Relaxed crystal structures

WFeIr2 (Cmcm), relaxed in r2SCAN:
{"group": "Cmcm", "cell": {"a": 5.455, "b": 9.43, "c": 4.309}, "sites": [["W", "4c", 0, 0.3314, 0.25], ["Fe", "4c", 0, 0.8329, 0.25], ["Ir", "8g", 0.2454, 0.0891, 0.25]]}

ScMgFe2Ir4 (P4/mmm), relaxed in r2SCAN:
{"group": "P4/mmm", "cell": {"a": 4.347, "c": 6.144}, "sites": [["Mg", "1a", 0, 0, 0], ["Sc", "1d", 0.5, 0.5, 0.5], ["Fe", "1c", 0.5, 0.5, 0], ["Fe", "1b", 0, 0, 0.5], ["Ir", "4i", 0, 0.5, 0.2461]]}

MgFe2Ir4Be (I41/amd), relaxed in r2SCAN:
{"group": "I4_1/amd", "origin": 1, "cell": {"a": 5.954, "c": 11.813}, "sites": [["Mg", "4a", 0, 0, 0], ["Be", "4b", 0, 0, 0.5], ["Fe", "8e", 0, 0, 0.2432], ["Ir", "16f", 0.2675, 0.25, 0.125]]}

LiFe2Ir4Ga (I41/amd), relaxed in r2SCAN:
{"group": "I4_1/amd", "origin": 1, "cell": {"a": 5.945, "c": 11.912}, "sites": [["Li", "4a", 0, 0, 0], ["Ga", "4b", 0, 0, 0.5], ["Fe", "8e", 0, 0, 0.2503], ["Ir", "16f", 0.2459, 0.25, 0.125]]}

Li3Fe4Ir8Si (Pm-3m), relaxed in r2SCAN:
{"group": "Pm-3m", "cell": {"a": 5.888}, "sites": [["Si", "1a", 0, 0, 0], ["Li", "3c", 0, 0.5, 0.5], ["Fe", "1b", 0.5, 0.5, 0.5], ["Fe", "3d", 0.5, 0, 0], ["Ir", "8g", 0.2484, 0.2484, 0.2484]]}

LiFe2Ir4Ga (P4/mmm), relaxed in r2SCAN:
{"group": "P4/mmm", "cell": {"a": 4.22, "c": 5.942}, "sites": [["Li", "1a", 0, 0, 0], ["Ga", "1c", 0.5, 0.5, 0], ["Fe", "1b", 0, 0, 0.5], ["Fe", "1d", 0.5, 0.5, 0.5], ["Ir", "4i", 0, 0.5, 0.2517]]}

LiFe2Ir4Ga (Pmm2), relaxed in r2SCAN:
{"group": "Pmm2", "cell": {"a": 2.74, "b": 8.305, "c": 4.731}, "sites": [["Li", "1a", 0, 0, 0], ["Ga", "1c", 0.5, 0, 0.5113], ["Fe", "1b", 0, 0.5, 0.0179], ["Fe", "1d", 0.5, 0.5, 0.4899], ["Ir", "2g", 0, 0.2471, 0.333], ["Ir", "2h", 0.5, 0.2576, 0.836]]}
